Relaxed structures: Ti5Ge3O

In Ti5Ge3O, one Ti atom in 20 (8-fold site) was replaced by V, Mn or Zr. All runs used one cell of 36 atoms, in which the atoms and the lattice relaxed.

Ti5Ge3O (P63/mcm), relaxed in HSE06:
{"group": "P6_3/mcm", "cell": {"a": 7.475, "c": 5.181}, "sites": [["Ge", "6g", 0, 0.4044, 0.75], ["O", "2b", 0, 0, 0], ["Ti", "4d", "1/3", "2/3", 0], ["Ti", "6g", 0, 0.2362, 0.25]]}

V substituting for Ti (8-fold site) in Ti5Ge3O (P63/mcm), 1 in 20, relaxed in r2SCAN:
{"group": "P312", "cell": {"a": 7.486, "c": 10.384}, "sites": [["Ge", "6l", 0.0006, 0.4045, 0.3741], ["Ge", "6l", 0.0023, 0.4065, 0.8781], ["O", "1a", 0, 0, 0], ["O", "1b", 0, 0, 0.5], ["O", "2g", 0, 0, 0.2496], ["Ti", "1d", "1/3", "2/3", 0.5], ["Ti", "1e", "2/3", "1/3", 0], ["Ti", "1f", "2/3", "1/3", 0.5], ["Ti", "2h", "1/3", "2/3", 0.2464], ["Ti", "2i", "2/3", "1/3", 0.249], ["Ti", "6l", 0, 0.2356, 0.6253], ["Ti", "6l", 0.2354, 0.0006, 0.1246], ["V", "1c", "1/3", "2/3", 0]]}

V substituting for Ti (8-fold site) in Ti5Ge3O (P63/mcm), 1 in 20, relaxed in PBEsol:
{"group": "P312", "cell": {"a": 7.435, "c": 10.307}, "sites": [["Ge", "6l", 0.0005, 0.4047, 0.3741], ["Ge", "6l", 0.0023, 0.4068, 0.878], ["O", "1a", 0, 0, 0], ["O", "1b", 0, 0, 0.5], ["O", "2g", 0, 0, 0.2496], ["Ti", "1d", "1/3", "2/3", 0.5], ["Ti", "1e", "2/3", "1/3", 0], ["Ti", "1f", "2/3", "1/3", 0.5], ["Ti", "2h", "1/3", "2/3", 0.2468], ["Ti", "2i", "2/3", "1/3", 0.2489], ["Ti", "6l", 0.0001, 0.2344, 0.6254], ["Ti", "6l", 0.2342, 0.0005, 0.1247], ["V", "1c", "1/3", "2/3", 0]]}

V substituting for Ti (8-fold site) in Ti5Ge3O (P63/mcm), 1 in 20, relaxed in HSE06:
{"group": "P312", "cell": {"a": 7.462, "c": 10.325}, "sites": [["Ge", "6l", 0.0007, 0.4048, 0.3741], ["Ge", "6l", 0.0022, 0.4066, 0.8779], ["O", "1a", 0, 0, 0], ["O", "1b", 0, 0, 0.5], ["O", "2g", 0, 0, 0.2496], ["Ti", "1d", "1/3", "2/3", 0.5], ["Ti", "1e", "2/3", "1/3", 0], ["Ti", "1f", "2/3", "1/3", 0.5], ["Ti", "2h", "1/3", "2/3", 0.2461], ["Ti", "2i", "2/3", "1/3", 0.2491], ["Ti", "6l", 0.236, 0.0006, 0.1246], ["Ti", "6l", 0.2362, 0.0001, 0.6251], ["V", "1c", "1/3", "2/3", 0]]}

Mn substituting for Ti (8-fold site) in Ti5Ge3O (P63/mcm), 1 in 20, relaxed in r2SCAN:
{"group": "P312", "cell": {"a": 7.472, "c": 10.357}, "sites": [["Ge", "6l", 0.0012, 0.4048, 0.3736], ["Ge", "6l", 0.0048, 0.4086, 0.8812], ["Mn", "1c", "1/3", "2/3", 0], ["O", "1a", 0, 0, 0], ["O", "1b", 0, 0, 0.5], ["O", "2g", 0, 0, 0.2487], ["Ti", "1d", "1/3", "2/3", 0.5], ["Ti", "1e", "2/3", "1/3", 0], ["Ti", "1f", "2/3", "1/3", 0.5], ["Ti", "2h", "1/3", "2/3", 0.2446], ["Ti", "2i", "2/3", "1/3", 0.2487], ["Ti", "6l", 0.235, 0.002, 0.1243], ["Ti", "6l", 0.2357, 0.0001, 0.6263]]}

Mn substituting for Ti (8-fold site) in Ti5Ge3O (P63/mcm), 1 in 20, relaxed in PBEsol:
{"group": "P312", "cell": {"a": 7.423, "c": 10.278}, "sites": [["Ge", "6l", 0.001, 0.405, 0.3736], ["Ge", "6l", 0.0047, 0.4087, 0.881], ["Mn", "1c", "1/3", "2/3", 0], ["O", "1a", 0, 0, 0], ["O", "1b", 0, 0, 0.5], ["O", "2g", 0, 0, 0.2488], ["Ti", "1d", "1/3", "2/3", 0.5], ["Ti", "1e", "2/3", "1/3", 0], ["Ti", "1f", "2/3", "1/3", 0.5], ["Ti", "2h", "1/3", "2/3", 0.245], ["Ti", "2i", "2/3", "1/3", 0.2485], ["Ti", "6l", 0.0001, 0.2344, 0.6264], ["Ti", "6l", 0.2337, 0.0018, 0.1244]]}

Mn substituting for Ti (8-fold site) in Ti5Ge3O (P63/mcm), 1 in 20, relaxed in HSE06:
{"group": "P312", "cell": {"a": 7.449, "c": 10.299}, "sites": [["Ge", "6l", 0.0012, 0.4051, 0.3738], ["Ge", "6l", 0.0051, 0.4089, 0.8811], ["Mn", "1c", "1/3", "2/3", 0], ["O", "1a", 0, 0, 0], ["O", "1b", 0, 0, 0.5], ["O", "2g", 0, 0, 0.2488], ["Ti", "1d", "1/3", "2/3", 0.5], ["Ti", "1e", "2/3", "1/3", 0], ["Ti", "1f", "2/3", "1/3", 0.5], ["Ti", "2h", "1/3", "2/3", 0.2446], ["Ti", "2i", "2/3", "1/3", 0.249], ["Ti", "6l", 0.2352, 0.0027, 0.1242], ["Ti", "6l", 0.2361, 0.0003, 0.626]]}

Zr substituting for Ti (8-fold site) in Ti5Ge3O (P63/mcm), 1 in 20, relaxed in r2SCAN:
{"group": "P312", "cell": {"a": 7.525, "c": 10.504}, "sites": [["Ge", "6l", 0.4044, 0.0004, 0.3764], ["Ge", "6l", 0.4053, 0.0057, 0.8692], ["O", "1a", 0, 0, 0], ["O", "1b", 0, 0, 0.5], ["O", "2g", 0, 0, 0.2508], ["Ti", "1d", "1/3", "2/3", 0.5], ["Ti", "1e", "2/3", "1/3", 0], ["Ti", "1f", "2/3", "1/3", 0.5], ["Ti", "2h", "1/3", "2/3", 0.2542], ["Ti", "2i", "2/3", "1/3", 0.2525], ["Ti", "6l", 0.0012, 0.2356, 0.1258], ["Ti", "6l", 0.2351, 0.0002, 0.6241], ["Zr", "1c", "1/3", "2/3", 0]]}

Zr substituting for Ti (8-fold site) in Ti5Ge3O (P63/mcm), 1 in 20, relaxed in PBEsol:
{"group": "P312", "cell": {"a": 7.473, "c": 10.422}, "sites": [["Ge", "6l", 0.4047, 0.0003, 0.3764], ["Ge", "6l", 0.4056, 0.0058, 0.8692], ["O", "1a", 0, 0, 0], ["O", "1b", 0, 0, 0.5], ["O", "2g", 0, 0, 0.2506], ["Ti", "1d", "1/3", "2/3", 0.5], ["Ti", "1e", "2/3", "1/3", 0], ["Ti", "1f", "2/3", "1/3", 0.5], ["Ti", "2h", "1/3", "2/3", 0.2539], ["Ti", "2i", "2/3", "1/3", 0.2526], ["Ti", "6l", 0.0013, 0.2343, 0.1256], ["Ti", "6l", 0.2338, 0.0003, 0.6242], ["Zr", "1c", "1/3", "2/3", 0]]}

Zr substituting for Ti (8-fold site) in Ti5Ge3O (P63/mcm), 1 in 20, relaxed in HSE06:
{"group": "P312", "cell": {"a": 7.502, "c": 10.441}, "sites": [["Ge", "6l", 0.4046, 0.0007, 0.3763], ["Ge", "6l", 0.4052, 0.0055, 0.8694], ["O", "1a", 0, 0, 0], ["O", "1b", 0, 0, 0.5], ["O", "2g", 0, 0, 0.2509], ["Ti", "1d", "1/3", "2/3", 0.5], ["Ti", "1e", "2/3", "1/3", 0], ["Ti", "1f", "2/3", "1/3", 0.5], ["Ti", "2h", "1/3", "2/3", 0.2548], ["Ti", "2i", "2/3", "1/3", 0.252], ["Ti", "6l", 0.001, 0.2362, 0.1258], ["Ti", "6l", 0.2357, 0, 0.6242], ["Zr", "1c", "1/3", "2/3", 0]]}
